Relaxed structures from a DFT study of an adlayer of Cp on Si-terminated hexagonal MoSi2(10-11)

They can include metastable forms and reference structures, such as a clean host or a free molecule. Learned potentials proposed many of the starting structures, and made any amorphous part.

A slab (C5H5Mo30Si70), relaxed in rev-vdW-DF2 with the first 45 atoms held:
110
Lattice="13.8718 0 0 -5.2924 12.8226 0 0 0 25" pbc="T T F"
Si 7.802 1.327 6.018
Si 2.546 1.763 6
Si 3.97 3.891 6.018
Si -1.287 4.328 6
Si 0.137 6.456 6.018
Si 8.752 6.892 6
Si -3.696 9.02 6.018
Si 4.919 9.457 6
Si 6.343 11.585 6.018
Si 1.086 12.021 6
Si 11.927 1.24 6.596
Si 8.094 3.804 6.596
Si 4.261 6.369 6.596
Si 0.429 8.933 6.596
Si -3.404 11.498 6.596
Si 5.538 2.025 7.139
Mo 0.258 2.458 7.148
Si 1.705 4.59 7.139
Mo 10.297 5.023 7.148
Si -2.128 7.154 7.139
Mo 6.464 7.587 7.148
Si 7.911 9.719 7.139
Mo 2.631 10.152 7.148
Si 4.079 12.283 7.139
Mo -1.202 12.716 7.148
Mo 9.633 1.958 7.717
Mo 5.8 4.523 7.717
Mo 1.968 7.087 7.717
Mo -1.865 9.652 7.717
Mo 8.174 12.216 7.717
Mo 7.054 0.176 8.287
Si 1.803 0.589 8.296
Mo 3.221 2.74 8.287
Si 11.842 3.153 8.296
Mo -0.612 5.305 8.287
Si 8.009 5.718 8.296
Mo 9.427 7.869 8.287
Si 4.176 8.282 8.296
Mo 5.594 10.434 8.287
Si 0.343 10.847 8.296
Si 11.172 0.112 8.839
Si 7.34 2.676 8.839
Si 3.507 5.241 8.839
Si -0.326 7.805 8.839
Si -4.159 10.37 8.839
Si 4.687 0.859 9.428
Si 13.315 1.323 9.378
Si 0.858 3.427 9.429
Si 9.468 3.89 9.373
Si 10.897 6.002 9.414
Si 5.644 6.456 9.379
Si 7.08 8.574 9.415
Si 1.805 9.02 9.374
Si 3.213 11.147 9.42
Si -2.031 11.58 9.354
Si 8.805 0.782 10.072
Si 1.138 5.901 10.069
Si -2.702 8.474 10.072
Si 7.347 11.05 10.072
Si 4.934 3.312 10.179
Mo 11.019 1.959 10.475
Mo 7.126 4.535 10.522
Si 4.811 9.285 10.499
Mo -0.492 9.645 10.465
Mo -4.316 12.219 10.477
Si -1.41 4.114 10.563
Si 8.627 6.683 10.581
Mo 3.383 7.067 10.579
Si 0.945 11.811 10.578
Si 2.438 1.55 10.657
Mo -1.151 6.614 11.14
Mo 6.57 1.49 11.177
Mo 2.656 4.042 11.169
Mo 8.905 9.18 11.168
Mo 5.08 11.754 11.165
Mo 0.068 2.209 11.609
Mo 10.138 4.785 11.581
Mo 6.325 7.398 11.584
Mo 2.452 9.94 11.599
Mo -1.404 12.397 11.579
Si 12.559 0.142 11.839
Si 4.874 5.315 11.83
Si -2.767 10.345 11.836
Si 8.834 2.658 11.878
Si 1.042 7.883 11.871
Si 10.435 7.264 12.223
Si 6.603 9.863 12.224
Si 2.752 12.399 12.242
Si 4.336 1.885 12.339
Si 0.292 4.69 12.252
Si 2.318 6.028 12.75
Si 4.189 8.42 12.702
Si 1.684 0.339 12.83
Si 11.716 2.942 12.814
Si 6.691 3.405 12.846
Si 7.99 5.541 12.803
Si -1.238 8.645 12.83
Si 0.2 10.627 12.819
Si 8.799 11.245 12.831
Si 10.282 0.948 12.867
C 2.907 3.814 13.591
C 4.8 5.202 13.823
C 4.087 2.881 13.928
H 1.952 3.436 13.971
C 3.31 5.198 14.135
C 5.303 3.797 14.159
H 5.368 6.01 14.296
H 3.899 2.234 14.802
H 5.721 3.714 15.175
H 3.081 5.399 15.196

A slab (C5H5Mo30Si70), relaxed in rev-vdW-DF2 with the first 45 atoms held:
110
Lattice="13.8718 0 0 -5.2924 12.8226 0 0 0 25" pbc="T T F"
Si 7.802 1.327 6.018
Si 2.546 1.763 6
Si 3.97 3.891 6.018
Si -1.287 4.328 6
Si 0.137 6.456 6.018
Si 8.752 6.892 6
Si -3.696 9.02 6.018
Si 4.919 9.457 6
Si 6.343 11.585 6.018
Si 1.086 12.021 6
Si 11.927 1.24 6.596
Si 8.094 3.804 6.596
Si 4.261 6.369 6.596
Si 0.429 8.933 6.596
Si -3.404 11.498 6.596
Si 5.538 2.025 7.139
Mo 0.258 2.458 7.148
Si 1.705 4.59 7.139
Mo 10.297 5.023 7.148
Si -2.128 7.154 7.139
Mo 6.464 7.587 7.148
Si 7.911 9.719 7.139
Mo 2.631 10.152 7.148
Si 4.079 12.283 7.139
Mo -1.202 12.716 7.148
Mo 9.633 1.958 7.717
Mo 5.8 4.523 7.717
Mo 1.968 7.087 7.717
Mo -1.865 9.652 7.717
Mo 8.174 12.216 7.717
Mo 7.054 0.176 8.287
Si 1.803 0.589 8.296
Mo 3.221 2.74 8.287
Si 11.842 3.153 8.296
Mo -0.612 5.305 8.287
Si 8.009 5.718 8.296
Mo 9.427 7.869 8.287
Si 4.176 8.282 8.296
Mo 5.594 10.434 8.287
Si 0.343 10.847 8.296
Si 11.172 0.112 8.839
Si 7.34 2.676 8.839
Si 3.507 5.241 8.839
Si -0.326 7.805 8.839
Si -4.159 10.37 8.839
Si 4.7 0.869 9.422
Si 13.308 1.321 9.379
Si 0.844 3.45 9.421
Si 9.471 3.888 9.376
Si 10.889 6.001 9.427
Si 5.639 6.45 9.377
Si 7.051 8.566 9.425
Si 1.81 9.02 9.374
Si 3.228 11.135 9.429
Si -2.025 11.579 9.382
Si 8.792 0.779 10.093
Si 4.966 3.344 10.087
Si 1.13 5.913 10.081
Si -2.695 8.467 10.074
Si 7.339 11.035 10.074
Si 2.427 1.573 10.505
Mo 11.005 1.961 10.477
Mo 7.176 4.516 10.483
Mo 3.342 7.084 10.481
Mo -0.484 9.648 10.479
Si -1.432 4.117 10.591
Si 8.605 6.662 10.588
Si 4.778 9.245 10.588
Si 0.945 11.805 10.597
Mo -4.303 12.217 10.562
Mo 6.523 1.478 11.184
Mo 2.7 4.053 11.169
Mo -1.135 6.612 11.173
Mo 8.898 9.143 11.151
Mo 5.074 11.742 11.177
Mo 0.093 2.23 11.602
Mo 10.111 4.773 11.615
Mo 6.275 7.337 11.608
Mo 2.45 9.907 11.612
Mo -1.384 12.476 11.613
Si 12.555 0.164 11.848
Si 8.724 2.696 11.843
Si 4.895 5.26 11.843
Si 1.07 7.825 11.832
Si -2.74 10.352 11.832
Si 4.172 2.112 12.241
Si 0.371 4.698 12.229
Si 10.405 7.242 12.222
Si 2.748 12.375 12.239
Si 6.571 9.785 12.253
Si 8.662 11.128 12.719
Si 1.793 0.654 12.771
Si 10.247 0.998 12.84
Si 11.718 2.939 12.831
Si 6.412 3.551 12.842
Si 7.866 5.508 12.832
Si 2.578 6.12 12.838
Si 4.037 8.072 12.828
Si -1.225 8.666 12.836
Si 0.211 10.63 12.826
C -4.71 11.475 14.616
C 1.212 0.013 14.799
H 0.594 0.878 15.044
H -3.777 9.45 14.988
C -3.671 10.533 15.039
H 8.179 11.358 15.101
C -2.806 12.609 15.39
C -2.552 11.228 15.471
H 3.193 0.571 15.658
H -1.615 10.777 15.793

A slab (C5H5Mo30Si70), relaxed in rev-vdW-DF2 with the first 45 atoms held:
110
Lattice="13.8718 0 0 -5.2924 12.8226 0 0 0 25" pbc="T T F"
Si 7.802 1.327 6.018
Si 2.546 1.763 6
Si 3.97 3.891 6.018
Si -1.287 4.328 6
Si 0.137 6.456 6.018
Si 8.752 6.892 6
Si -3.696 9.02 6.018
Si 4.919 9.457 6
Si 6.343 11.585 6.018
Si 1.086 12.021 6
Si 11.927 1.24 6.596
Si 8.094 3.804 6.596
Si 4.261 6.369 6.596
Si 0.429 8.933 6.596
Si -3.404 11.498 6.596
Si 5.538 2.025 7.139
Mo 0.258 2.458 7.148
Si 1.705 4.59 7.139
Mo 10.297 5.023 7.148
Si -2.128 7.154 7.139
Mo 6.464 7.587 7.148
Si 7.911 9.719 7.139
Mo 2.631 10.152 7.148
Si 4.079 12.283 7.139
Mo -1.202 12.716 7.148
Mo 9.633 1.958 7.717
Mo 5.8 4.523 7.717
Mo 1.968 7.087 7.717
Mo -1.865 9.652 7.717
Mo 8.174 12.216 7.717
Mo 7.054 0.176 8.287
Si 1.803 0.589 8.296
Mo 3.221 2.74 8.287
Si 11.842 3.153 8.296
Mo -0.612 5.305 8.287
Si 8.009 5.718 8.296
Mo 9.427 7.869 8.287
Si 4.176 8.282 8.296
Mo 5.594 10.434 8.287
Si 0.343 10.847 8.296
Si 11.172 0.112 8.839
Si 7.34 2.676 8.839
Si 3.507 5.241 8.839
Si -0.326 7.805 8.839
Si -4.159 10.37 8.839
Si 4.7 0.869 9.422
Si 13.308 1.322 9.379
Si 0.845 3.45 9.422
Si 9.471 3.888 9.376
Si 10.889 6.001 9.427
Si 5.639 6.45 9.377
Si 7.05 8.566 9.425
Si 1.81 9.02 9.374
Si 3.227 11.135 9.429
Si -2.025 11.579 9.382
Si 8.791 0.779 10.093
Si 4.966 3.343 10.086
Si 1.13 5.913 10.081
Si -2.695 8.467 10.075
Si 7.339 11.035 10.073
Si 2.427 1.572 10.507
Mo 11.005 1.961 10.477
Mo 7.175 4.516 10.483
Mo 3.341 7.084 10.481
Mo -0.484 9.648 10.479
Si -1.431 4.116 10.592
Si 8.605 6.662 10.588
Si 4.777 9.244 10.587
Si 0.945 11.805 10.596
Mo -4.302 12.217 10.564
Mo 8.897 9.143 11.15
Mo 6.523 1.478 11.184
Mo 2.7 4.052 11.168
Mo -1.135 6.612 11.173
Mo 5.073 11.742 11.176
Mo 0.093 2.229 11.603
Mo 10.111 4.773 11.615
Mo 6.274 7.337 11.608
Mo 2.449 9.906 11.612
Mo -1.383 12.475 11.611
Si 12.55 0.169 11.844
Si 8.723 2.696 11.844
Si 4.895 5.259 11.843
Si 1.069 7.825 11.832
Si -2.743 10.353 11.833
Si 4.171 2.11 12.24
Si 0.371 4.698 12.229
Si 10.405 7.242 12.222
Si 2.748 12.375 12.239
Si 6.569 9.784 12.253
Si 8.651 11.131 12.714
Si 1.795 0.645 12.778
Si 10.246 0.999 12.841
Si 11.718 2.938 12.832
Si 6.412 3.55 12.842
Si 7.866 5.508 12.832
Si 2.578 6.119 12.838
Si 4.037 8.071 12.828
Si -1.227 8.667 12.834
Si 0.21 10.63 12.827
C 9.123 11.488 14.62
C -4.049 12.816 14.796
H 9.944 9.418 14.996
C -3.763 10.494 15.044
H 0.67 0.879 15.074
H 8.128 11.422 15.087
C -2.779 12.519 15.372
C -2.601 11.129 15.459
H 3.266 0.442 15.627
H -1.687 10.629 15.772

A slab (C5H5Mo30Si70), relaxed in rev-vdW-DF2 with the first 45 atoms held:
110
Lattice="13.8718 0 0 -5.2924 12.8226 0 0 0 25" pbc="T T F"
Si 7.802 1.327 6.018
Si 2.546 1.763 6
Si 3.97 3.891 6.018
Si -1.287 4.328 6
Si 0.137 6.456 6.018
Si 8.752 6.892 6
Si -3.696 9.02 6.018
Si 4.919 9.457 6
Si 6.343 11.585 6.018
Si 1.086 12.021 6
Si 11.927 1.24 6.596
Si 8.094 3.804 6.596
Si 4.261 6.369 6.596
Si 0.429 8.933 6.596
Si -3.404 11.498 6.596
Si 5.538 2.025 7.139
Mo 0.258 2.458 7.148
Si 1.705 4.59 7.139
Mo 10.297 5.023 7.148
Si -2.128 7.154 7.139
Mo 6.464 7.587 7.148
Si 7.911 9.719 7.139
Mo 2.631 10.152 7.148
Si 4.079 12.283 7.139
Mo -1.202 12.716 7.148
Mo 9.633 1.958 7.717
Mo 5.8 4.523 7.717
Mo 1.968 7.087 7.717
Mo -1.865 9.652 7.717
Mo 8.174 12.216 7.717
Mo 7.054 0.176 8.287
Si 1.803 0.589 8.296
Mo 3.221 2.74 8.287
Si 11.842 3.153 8.296
Mo -0.612 5.305 8.287
Si 8.009 5.718 8.296
Mo 9.427 7.869 8.287
Si 4.176 8.282 8.296
Mo 5.594 10.434 8.287
Si 0.343 10.847 8.296
Si 11.172 0.112 8.839
Si 7.34 2.676 8.839
Si 3.507 5.241 8.839
Si -0.326 7.805 8.839
Si -4.159 10.37 8.839
Si 4.672 0.874 9.422
Si 13.31 1.325 9.374
Si 0.856 3.44 9.428
Si 9.473 3.888 9.388
Si 10.913 6.002 9.423
Si 5.645 6.455 9.377
Si 7.05 8.585 9.424
Si 1.805 9.019 9.375
Si 3.222 11.132 9.427
Si -2.027 11.578 9.376
Si 8.801 0.773 10.069
Si 4.972 3.341 10.057
Si 1.135 5.91 10.087
Si -2.698 8.478 10.081
Si 7.334 11.045 10.085
Mo 11.014 1.959 10.478
Si 8.641 6.708 10.507
Mo 3.347 7.089 10.479
Mo -0.488 9.646 10.485
Mo -4.324 12.215 10.482
Si 2.402 1.548 10.585
Si -1.426 4.113 10.594
Mo 7.191 4.516 10.561
Si 4.776 9.253 10.592
Si 0.937 11.798 10.585
Mo 6.516 1.458 11.163
Mo 2.716 4.046 11.174
Mo -1.132 6.606 11.174
Mo 8.907 9.181 11.175
Mo 5.069 11.747 11.18
Mo 0.079 2.213 11.613
Mo 10.122 4.784 11.627
Mo 6.287 7.373 11.613
Mo 2.446 9.907 11.613
Mo -1.395 12.465 11.601
Si 12.567 0.135 11.831
Si 8.755 2.656 11.81
Si 4.893 5.295 11.801
Si 1.06 7.829 11.845
Si -2.769 10.387 11.843
Si 0.377 4.679 12.233
Si 10.438 7.274 12.235
Si 6.587 9.838 12.238
Si 2.734 12.375 12.223
Si 4.199 2.079 12.251
Si 6.288 3.433 12.734
Si 8.049 5.862 12.724
Si 1.669 0.376 12.83
Si 10.262 1.003 12.838
Si 11.722 2.94 12.823
Si 2.584 6.131 12.835
Si 4.036 8.085 12.829
Si -1.244 8.686 12.849
Si 0.206 10.649 12.831
Si 8.785 11.252 12.846
C 6.356 3.518 14.701
H 8.293 2.354 14.945
H 4.096 3.7 14.949
C 7.207 2.356 15.023
C 4.977 3.063 15.003
H 6.664 4.528 15.006
C 6.399 1.299 15.364
C 5.03 1.735 15.366
H 6.732 0.288 15.595
H 4.171 1.108 15.602

A slab (C5H5Mo30Si70), relaxed in rev-vdW-DF2 with the first 45 atoms held:
110
Lattice="13.8718 0 0 -5.2924 12.8226 0 0 0 25" pbc="T T F"
Si 7.802 1.327 6.018
Si 2.546 1.763 6
Si 3.97 3.891 6.018
Si -1.287 4.328 6
Si 0.137 6.456 6.018
Si 8.752 6.892 6
Si -3.696 9.02 6.018
Si 4.919 9.457 6
Si 6.343 11.585 6.018
Si 1.086 12.021 6
Si 11.927 1.24 6.596
Si 8.094 3.804 6.596
Si 4.261 6.369 6.596
Si 0.429 8.933 6.596
Si -3.404 11.498 6.596
Si 5.538 2.025 7.139
Mo 0.258 2.458 7.148
Si 1.705 4.59 7.139
Mo 10.297 5.023 7.148
Si -2.128 7.154 7.139
Mo 6.464 7.587 7.148
Si 7.911 9.719 7.139
Mo 2.631 10.152 7.148
Si 4.079 12.283 7.139
Mo -1.202 12.716 7.148
Mo 9.633 1.958 7.717
Mo 5.8 4.523 7.717
Mo 1.968 7.087 7.717
Mo -1.865 9.652 7.717
Mo 8.174 12.216 7.717
Mo 7.054 0.176 8.287
Si 1.803 0.589 8.296
Mo 3.221 2.74 8.287
Si 11.842 3.153 8.296
Mo -0.612 5.305 8.287
Si 8.009 5.718 8.296
Mo 9.427 7.869 8.287
Si 4.176 8.282 8.296
Mo 5.594 10.434 8.287
Si 0.343 10.847 8.296
Si 11.172 0.112 8.839
Si 7.34 2.676 8.839
Si 3.507 5.241 8.839
Si -0.326 7.805 8.839
Si -4.159 10.37 8.839
Si 4.676 0.889 9.425
Si 13.304 1.324 9.373
Si 0.852 3.437 9.428
Si 9.47 3.884 9.379
Si 10.878 6 9.42
Si 5.645 6.455 9.375
Si 7.064 8.57 9.429
Si 1.807 9.017 9.382
Si 3.244 11.127 9.42
Si -2.022 11.582 9.379
Si 8.799 0.781 10.083
Si 4.961 3.351 10.085
Si 1.142 5.901 10.073
Si -2.699 8.466 10.067
Si 7.336 11.037 10.09
Mo 11.008 1.954 10.483
Mo 7.174 4.521 10.481
Mo 3.35 7.087 10.482
Si 0.972 11.835 10.499
Mo -4.323 12.219 10.477
Si 2.401 1.557 10.593
Si -1.434 4.097 10.584
Si 8.613 6.682 10.592
Si 4.782 9.242 10.595
Mo -0.472 9.642 10.564
Mo -1.142 6.572 11.137
Mo 6.536 1.491 11.17
Mo 2.698 4.051 11.183
Mo 8.917 9.184 11.185
Mo 5.066 11.736 11.175
Mo 0.072 2.209 11.612
Mo 10.107 4.775 11.608
Mo 6.287 7.346 11.614
Mo 2.453 9.916 11.612
Mo -1.375 12.488 11.616
Si 12.557 0.132 11.845
Si 8.729 2.698 11.84
Si 4.9 5.269 11.833
Si 1.093 7.785 11.817
Si -2.765 10.413 11.828
Si 4.207 2.135 12.239
Si 0.363 4.677 12.217
Si 10.421 7.223 12.248
Si 6.581 9.813 12.239
Si 2.746 12.392 12.238
Si -1.378 8.539 12.736
Si 0.362 10.948 12.74
Si 1.67 0.389 12.83
Si 10.25 0.988 12.844
Si 11.7 2.949 12.832
Si 6.41 3.56 12.84
Si 7.871 5.507 12.829
Si 4.049 8.074 12.828
Si 8.789 11.263 12.831
Si 2.593 6.132 12.851
C -0.974 8.698 14.664
H 1.18 9.421 14.843
H -0.761 7.65 14.932
C 0.125 9.666 14.946
H -3.164 8.883 15.25
C -2.165 9.316 15.285
C -0.414 10.734 15.648
C -1.82 10.531 15.82
H 0.141 11.611 15.983
H -2.503 11.239 16.287

A slab (C10H10Mo30Si70), relaxed in rev-vdW-DF2 with the first 45 atoms held:
120
Lattice="13.8718 0 0 -5.2924 12.8226 0 0 0 25" pbc="T T F"
Si 7.802 1.327 6.018
Si 2.546 1.763 6
Si 3.97 3.891 6.018
Si -1.287 4.328 6
Si 0.137 6.456 6.018
Si 8.752 6.892 6
Si -3.696 9.02 6.018
Si 4.919 9.457 6
Si 6.343 11.585 6.018
Si 1.086 12.021 6
Si 11.927 1.24 6.596
Si 8.094 3.804 6.596
Si 4.261 6.369 6.596
Si 0.429 8.933 6.596
Si -3.404 11.498 6.596
Si 5.538 2.025 7.139
Mo 0.258 2.458 7.148
Si 1.705 4.59 7.139
Mo 10.297 5.023 7.148
Si -2.128 7.154 7.139
Mo 6.464 7.587 7.148
Si 7.911 9.719 7.139
Mo 2.631 10.152 7.148
Si 4.079 12.283 7.139
Mo -1.202 12.716 7.148
Mo 9.633 1.958 7.717
Mo 5.8 4.523 7.717
Mo 1.968 7.087 7.717
Mo -1.865 9.652 7.717
Mo 8.174 12.216 7.717
Mo 7.054 0.176 8.287
Si 1.803 0.589 8.296
Mo 3.221 2.74 8.287
Si 11.842 3.153 8.296
Mo -0.612 5.305 8.287
Si 8.009 5.718 8.296
Mo 9.427 7.869 8.287
Si 4.176 8.282 8.296
Mo 5.594 10.434 8.287
Si 0.343 10.847 8.296
Si 11.172 0.112 8.839
Si 7.34 2.676 8.839
Si 3.507 5.241 8.839
Si -0.326 7.805 8.839
Si -4.159 10.37 8.839
Si 4.67 0.888 9.417
Si 13.305 1.322 9.352
Si 0.858 3.427 9.427
Si 9.482 3.884 9.383
Si 10.913 5.984 9.422
Si 5.64 6.45 9.376
Si 7.057 8.578 9.406
Si 1.809 9.018 9.378
Si 3.248 11.134 9.415
Si -2.029 11.583 9.374
Si 8.817 0.788 10.056
Si 4.976 3.346 10.064
Si -2.692 8.469 10.063
Si 7.337 11.045 10.065
Si 1.099 5.88 10.187
Mo 11.024 1.959 10.478
Si 8.654 6.701 10.482
Mo 3.295 7.1 10.524
Si 0.976 11.832 10.49
Mo -4.323 12.208 10.467
Si 2.408 1.558 10.571
Mo 7.208 4.523 10.551
Si 4.79 9.251 10.585
Mo -0.452 9.627 10.585
Si -1.394 4.113 10.654
Mo 6.537 1.463 11.145
Mo 8.89 9.188 11.133
Mo 2.738 4.06 11.181
Mo -1.186 6.603 11.181
Mo 5.074 11.748 11.168
Mo 0.062 2.14 11.576
Mo 10.108 4.777 11.607
Mo 6.33 7.37 11.568
Mo 2.491 9.958 11.584
Mo -1.38 12.502 11.597
Si 12.571 0.086 11.832
Si 8.765 2.657 11.825
Si 1.039 7.882 11.839
Si 4.99 5.267 11.887
Si -2.791 10.45 11.874
Si 6.599 9.844 12.213
Si 2.764 12.422 12.21
Si 4.196 2.12 12.267
Si 0.498 4.453 12.335
Si 10.304 7.261 12.252
Si 6.311 3.396 12.742
Si 0.364 10.998 12.702
Si 1.664 0.365 12.817
Si 10.282 0.972 12.836
Si 11.735 2.894 12.826
Si 8.013 5.788 12.752
Si 4.171 8.059 12.822
Si -1.528 8.589 12.756
Si 8.8 11.211 12.834
Si 2.865 5.962 12.879
C -0.942 6.373 13.596
C 0.953 7.759 13.827
C 0.237 5.436 13.93
H -1.898 5.995 13.976
C -0.536 7.757 14.14
C 1.454 6.352 14.162
H 1.523 8.565 14.301
C 6.846 3.765 14.622
H 0.049 4.784 14.799
C 7.437 5.144 14.793
H 7.841 1.77 15.003
H 6.795 5.998 15.019
C 7.913 2.856 15.051
H 5.873 3.627 15.123
H 1.86 6.273 15.184
H -0.764 7.958 15.203
C 8.713 4.959 15.391
C 9.01 3.586 15.479
H 9.394 5.769 15.656
H 9.96 3.166 15.802

A slab (C10H10Mo30Si70), relaxed in rev-vdW-DF2 with the first 45 atoms held:
120
Lattice="13.8718 0 0 -5.2924 12.8226 0 0 0 25" pbc="T T F"
Si 7.802 1.327 6.018
Si 2.546 1.763 6
Si 3.97 3.891 6.018
Si -1.287 4.328 6
Si 0.137 6.456 6.018
Si 8.752 6.892 6
Si -3.696 9.02 6.018
Si 4.919 9.457 6
Si 6.343 11.585 6.018
Si 1.086 12.021 6
Si 11.927 1.24 6.596
Si 8.094 3.804 6.596
Si 4.261 6.369 6.596
Si 0.429 8.933 6.596
Si -3.404 11.498 6.596
Si 5.538 2.025 7.139
Mo 0.258 2.458 7.148
Si 1.705 4.59 7.139
Mo 10.297 5.023 7.148
Si -2.128 7.154 7.139
Mo 6.464 7.587 7.148
Si 7.911 9.719 7.139
Mo 2.631 10.152 7.148
Si 4.079 12.283 7.139
Mo -1.202 12.716 7.148
Mo 9.633 1.958 7.717
Mo 5.8 4.523 7.717
Mo 1.968 7.087 7.717
Mo -1.865 9.652 7.717
Mo 8.174 12.216 7.717
Mo 7.054 0.176 8.287
Si 1.803 0.589 8.296
Mo 3.221 2.74 8.287
Si 11.842 3.153 8.296
Mo -0.612 5.305 8.287
Si 8.009 5.718 8.296
Mo 9.427 7.869 8.287
Si 4.176 8.282 8.296
Mo 5.594 10.434 8.287
Si 0.343 10.847 8.296
Si 11.172 0.112 8.839
Si 7.34 2.676 8.839
Si 3.507 5.241 8.839
Si -0.326 7.805 8.839
Si -4.159 10.37 8.839
Si -2.035 11.579 9.349
Si 4.692 0.857 9.414
Si 13.317 1.328 9.38
Si 0.882 3.433 9.416
Si 9.467 3.892 9.371
Si 10.887 6.019 9.401
Si 5.641 6.452 9.354
Si 7.089 8.557 9.42
Si 1.815 9.02 9.375
Si 3.222 11.138 9.422
Si 8.812 0.775 10.064
Si 1.145 5.918 10.054
Si -2.691 8.481 10.055
Si 4.937 3.317 10.153
Si 7.323 11.02 10.169
Si -1.383 4.152 10.481
Mo 7.132 4.523 10.51
Si 4.847 9.286 10.546
Mo -0.477 9.648 10.463
Mo -4.359 12.24 10.519
Si 2.451 1.56 10.643
Mo 11.057 1.937 10.576
Si 8.629 6.699 10.568
Mo 3.389 7.061 10.567
Si 0.967 11.816 10.552
Mo 6.547 1.501 11.136
Mo -1.139 6.628 11.12
Mo 2.661 4.057 11.171
Mo 8.957 9.201 11.174
Mo 5.044 11.744 11.164
Mo 6.303 7.322 11.546
Mo -1.374 12.407 11.544
Mo 0.109 2.265 11.583
Mo 10.152 4.83 11.56
Mo 2.451 9.937 11.595
Si 12.539 0.177 11.822
Si 4.872 5.276 11.814
Si 8.813 2.743 11.897
Si 1.026 7.904 11.903
Si -2.656 10.307 11.868
Si 0.315 4.751 12.224
Si 10.449 7.294 12.228
Si 4.337 1.903 12.314
Si 6.729 9.62 12.328
Si 2.661 12.414 12.277
Si 11.863 3.31 12.697
Si 4.149 8.32 12.672
Si 1.81 0.347 12.815
Si 9.98 0.862 12.777
Si 7.993 5.53 12.785
Si 2.337 6.063 12.754
Si 0.217 10.626 12.806
Si 6.696 3.359 12.851
Si -1.209 8.596 12.871
Si 9.103 11.094 12.871
C 2.91 3.822 13.587
C 5.305 11.521 13.613
C 12.496 0.078 13.818
C 4.811 5.196 13.811
C 4.085 2.88 13.916
C 6.485 10.583 13.934
H 1.954 3.449 13.97
H 4.347 11.15 13.993
C 11.011 0.081 14.147
C 5.309 3.791 14.148
C 3.324 5.202 14.128
C 7.705 11.497 14.161
H 13.071 0.889 14.277
H 5.387 6.002 14.278
H 3.9 2.225 14.785
H 6.303 9.926 14.801
H 10.794 0.286 15.21
H 5.719 3.708 15.167
H 3.1 5.409 15.19
H 8.114 11.422 15.182

A slab (C10H10Mo30Si70), relaxed in rev-vdW-DF2 with the first 45 atoms held:
120
Lattice="13.8718 0 0 -5.2924 12.8226 0 0 0 25" pbc="T T F"
Si 7.802 1.327 6.018
Si 2.546 1.763 6
Si 3.97 3.891 6.018
Si -1.287 4.328 6
Si 0.137 6.456 6.018
Si 8.752 6.892 6
Si -3.696 9.02 6.018
Si 4.919 9.457 6
Si 6.343 11.585 6.018
Si 1.086 12.021 6
Si 11.927 1.24 6.596
Si 8.094 3.804 6.596
Si 4.261 6.369 6.596
Si 0.429 8.933 6.596
Si -3.404 11.498 6.596
Si 5.538 2.025 7.139
Mo 0.258 2.458 7.148
Si 1.705 4.59 7.139
Mo 10.297 5.023 7.148
Si -2.128 7.154 7.139
Mo 6.464 7.587 7.148
Si 7.911 9.719 7.139
Mo 2.631 10.152 7.148
Si 4.079 12.283 7.139
Mo -1.202 12.716 7.148
Mo 9.633 1.958 7.717
Mo 5.8 4.523 7.717
Mo 1.968 7.087 7.717
Mo -1.865 9.652 7.717
Mo 8.174 12.216 7.717
Mo 7.054 0.176 8.287
Si 1.803 0.589 8.296
Mo 3.221 2.74 8.287
Si 11.842 3.153 8.296
Mo -0.612 5.305 8.287
Si 8.009 5.718 8.296
Mo 9.427 7.869 8.287
Si 4.176 8.282 8.296
Mo 5.594 10.434 8.287
Si 0.343 10.847 8.296
Si 11.172 0.112 8.839
Si 7.34 2.676 8.839
Si 3.507 5.241 8.839
Si -0.326 7.805 8.839
Si -4.159 10.37 8.839
Si 4.71 0.877 9.415
Si 13.301 1.323 9.375
Si 0.83 3.453 9.412
Si 9.474 3.886 9.353
Si 10.899 5.991 9.426
Si 5.651 6.45 9.384
Si 7.083 8.55 9.422
Si 1.804 9.015 9.378
Si 3.223 11.145 9.408
Si -2.023 11.583 9.376
Si 8.795 0.79 10.07
Si 4.989 3.351 10.052
Si 1.147 5.911 10.06
Si 7.349 11.036 10.062
Si -2.73 8.444 10.183
Si 2.434 1.571 10.485
Mo 11.008 1.952 10.467
Mo 7.191 4.527 10.48
Si 4.819 9.27 10.478
Mo -0.537 9.669 10.52
Si -1.425 4.124 10.572
Mo 3.381 7.074 10.553
Si 0.958 11.823 10.58
Mo -4.283 12.194 10.585
Si 8.649 6.681 10.658
Mo 2.698 4.018 11.122
Mo 5.06 11.755 11.134
Mo 6.532 1.496 11.178
Mo -1.085 6.631 11.18
Mo 8.858 9.171 11.178
Mo 0.076 2.244 11.596
Mo 10.103 4.709 11.577
Mo 6.275 7.345 11.613
Mo 2.482 9.935 11.576
Mo -1.34 12.524 11.583
Si 8.735 2.659 11.834
Si 4.923 5.217 11.808
Si -2.79 10.445 11.83
Si 12.54 0.193 11.877
Si 1.191 7.798 11.905
Si 4.217 2.167 12.203
Si 6.505 9.846 12.24
Si 2.77 12.411 12.223
Si 0.374 4.685 12.258
Si 10.552 7.017 12.338
Si 1.825 0.748 12.701
Si 4.194 8.406 12.72
Si 10.257 0.956 12.836
Si 11.7 2.931 12.818
Si 7.906 5.467 12.829
Si 2.466 5.9 12.791
Si 0.323 10.661 12.808
Si 8.53 11.163 12.759
Si 6.426 3.573 12.851
Si -0.949 8.533 12.864
C 9.117 8.941 13.595
C -2.863 10.329 13.821
C 10.299 8.008 13.928
H 8.163 8.562 13.978
C 9.521 10.325 14.139
C -2.356 8.926 14.157
H -2.294 11.139 14.29
C 2.956 5.924 14.706
H 10.114 7.358 14.8
H 3.31 4.897 14.887
H 4.988 6.934 14.86
C 3.912 7.023 14.999
H -1.946 8.847 15.177
H 9.296 10.526 15.201
H 0.776 5.773 15.346
C 1.699 6.351 15.361
C 3.237 8.011 15.691
C 1.874 7.606 15.886
H 3.663 8.959 16.018
H 1.106 8.209 16.368
